Relaxed structures from a DFT study of these cases:
- a 2-atom Ir cluster on bare hexagonal La2O3(0001)
- a single Ir adatom on bare hexagonal La2O3(0001)
- a 3-atom Ir cluster on bare hexagonal La2O3(0001)

They can include metastable forms and reference structures, such as a clean host or a free molecule. Learned potentials proposed many of the starting structures, and made any amorphous part.

A slab (Ir3La36O54, net moment 1 μB), relaxed in PBEsol with the first 45 atoms held:
93
Lattice="11.7859 0 0 -5.893 10.2069 0 0 0 28.8" pbc="T T F"
O 1.963 1.133 2
O 5.892 1.133 2
O 9.821 1.133 2
O -0.001 4.536 2
O 3.928 4.536 2
O 7.856 4.536 2
O -1.965 7.938 2
O 1.963 7.938 2
O 5.892 7.938 2
La -0.001 2.267 2.603
La 3.928 2.267 2.603
La 7.856 2.267 2.603
La -1.965 5.67 2.603
La 1.963 5.67 2.603
La 5.892 5.67 2.603
La -3.93 9.072 2.603
La -0.001 9.072 2.603
La 3.928 9.072 2.603
O 3.928 -0.001 4.106
O 7.856 -0.001 4.106
O 11.785 -0.001 4.106
O 1.963 3.401 4.106
O 5.892 3.401 4.106
O 9.821 3.401 4.106
O -0.001 6.804 4.106
O 3.928 6.804 4.106
O 7.856 6.804 4.106
La 1.963 1.133 5.585
La 5.892 1.133 5.585
La 9.821 1.133 5.585
La -0.001 4.536 5.585
La 3.928 4.536 5.585
La 7.856 4.536 5.585
La -1.965 7.938 5.585
La 1.963 7.938 5.585
La 5.892 7.938 5.585
O -0.001 2.267 6.241
O 3.928 2.267 6.241
O 7.856 2.267 6.241
O -1.965 5.67 6.241
O 1.963 5.67 6.241
O 5.892 5.67 6.241
O -3.93 9.072 6.241
O -0.001 9.072 6.241
O 3.928 9.072 6.241
O 1.962 7.936 7.916
O 5.916 1.149 7.998
O 9.796 1.152 8.001
O -0.026 4.55 7.997
O 3.952 4.55 7.997
O -1.967 7.907 7.999
O 5.896 7.906 8.001
O 1.963 1.132 8.083
La -0.035 2.29 8.616
La 3.962 2.289 8.611
La -3.929 9.032 8.615
La 1.963 5.717 8.677
La 0.04 9.049 8.676
La 3.885 9.048 8.674
La 7.853 2.058 8.857
La -1.777 5.776 8.857
La 5.704 5.773 8.86
O 7.86 4.544 9.146
O 0.112 6.871 9.912
O 3.816 6.877 9.912
O 1.966 10.076 9.91
O 1.959 3.4 10.282
O -1.957 10.191 10.293
O 5.88 10.194 10.302
O -1.305 3.028 10.422
O 5.24 3.027 10.408
O -3.926 7.59 10.441
La 1.973 1.135 11.069
O 7.858 2.237 11.623
La 7.858 4.54 11.553
O 5.862 5.697 11.636
La 1.958 7.928 11.6
O -1.93 5.699 11.655
La 5.767 1.139 11.824
La 9.938 1.129 11.815
La 0.06 4.414 11.836
La 3.87 4.41 11.832
La -2.026 8.057 11.834
La 5.942 8.055 11.821
O 1.961 5.721 12.213
O 0.053 9.04 12.215
O 3.866 9.039 12.215
O -0.902 2.768 13.335
O 4.832 2.783 13.315
O -3.944 8.076 13.328
Ir 0.712 1.79 13.59
Ir 3.202 1.804 13.563
Ir -3.95 9.924 13.705

A slab (Ir3La36O54, net moment 1 μB), relaxed in rev-vdW-DF2 with the first 45 atoms held:
93
Lattice="11.7859 0 0 -5.893 10.2069 0 0 0 28.8" pbc="T T F"
O 1.963 1.133 2
O 5.892 1.133 2
O 9.821 1.133 2
O -0.001 4.536 2
O 3.928 4.536 2
O 7.856 4.536 2
O -1.965 7.938 2
O 1.963 7.938 2
O 5.892 7.938 2
La -0.001 2.267 2.603
La 3.928 2.267 2.603
La 7.856 2.267 2.603
La -1.965 5.67 2.603
La 1.963 5.67 2.603
La 5.892 5.67 2.603
La -3.93 9.072 2.603
La -0.001 9.072 2.603
La 3.928 9.072 2.603
O 3.928 -0.001 4.106
O 7.856 -0.001 4.106
O 11.785 -0.001 4.106
O 1.963 3.401 4.106
O 5.892 3.401 4.106
O 9.821 3.401 4.106
O -0.001 6.804 4.106
O 3.928 6.804 4.106
O 7.856 6.804 4.106
La 1.963 1.133 5.585
La 5.892 1.133 5.585
La 9.821 1.133 5.585
La -0.001 4.536 5.585
La 3.928 4.536 5.585
La 7.856 4.536 5.585
La -1.965 7.938 5.585
La 1.963 7.938 5.585
La 5.892 7.938 5.585
O -0.001 2.267 6.241
O 3.928 2.267 6.241
O 7.856 2.267 6.241
O -1.965 5.67 6.241
O 1.963 5.67 6.241
O 5.892 5.67 6.241
O -3.93 9.072 6.241
O -0.001 9.072 6.241
O 3.928 9.072 6.241
O 5.923 1.146 8.03
O 9.789 1.15 8.032
O -0.028 4.557 8.029
O 3.953 4.557 8.028
O -1.961 7.902 8.03
O 1.962 7.937 7.951
O 5.89 7.902 8.033
O 1.963 1.132 8.126
La 3.971 2.293 8.649
La -0.041 2.293 8.654
La 1.964 5.713 8.719
La -3.927 9.023 8.654
La 0.038 9.05 8.718
La 3.888 9.049 8.715
La 7.854 2.079 8.909
La -1.796 5.766 8.91
La 5.724 5.762 8.911
O 7.86 4.542 9.162
O 0.11 6.868 10.013
O 3.817 6.876 10.009
O 1.967 10.077 10.01
O 1.958 3.403 10.341
O -1.958 10.193 10.347
O 5.287 3.055 10.437
O 5.883 10.199 10.358
O -1.347 3.054 10.456
O -3.924 7.529 10.468
La 1.975 1.139 11.157
La 7.857 4.538 11.657
La 1.958 7.93 11.704
O 7.861 2.237 11.755
O -1.933 5.695 11.794
O 5.864 5.694 11.763
La 5.779 1.139 11.908
La 9.926 1.128 11.902
La 0.055 4.429 11.921
La 3.878 4.423 11.919
La -2.024 8.045 11.923
La 5.937 8.04 11.903
O 1.962 5.719 12.351
O 0.048 9.041 12.352
O 3.871 9.042 12.351
O -0.913 2.775 13.417
O 4.861 2.8 13.396
O -3.948 8.05 13.413
Ir 0.712 1.799 13.727
Ir 3.211 1.821 13.682
Ir -3.959 9.918 13.801
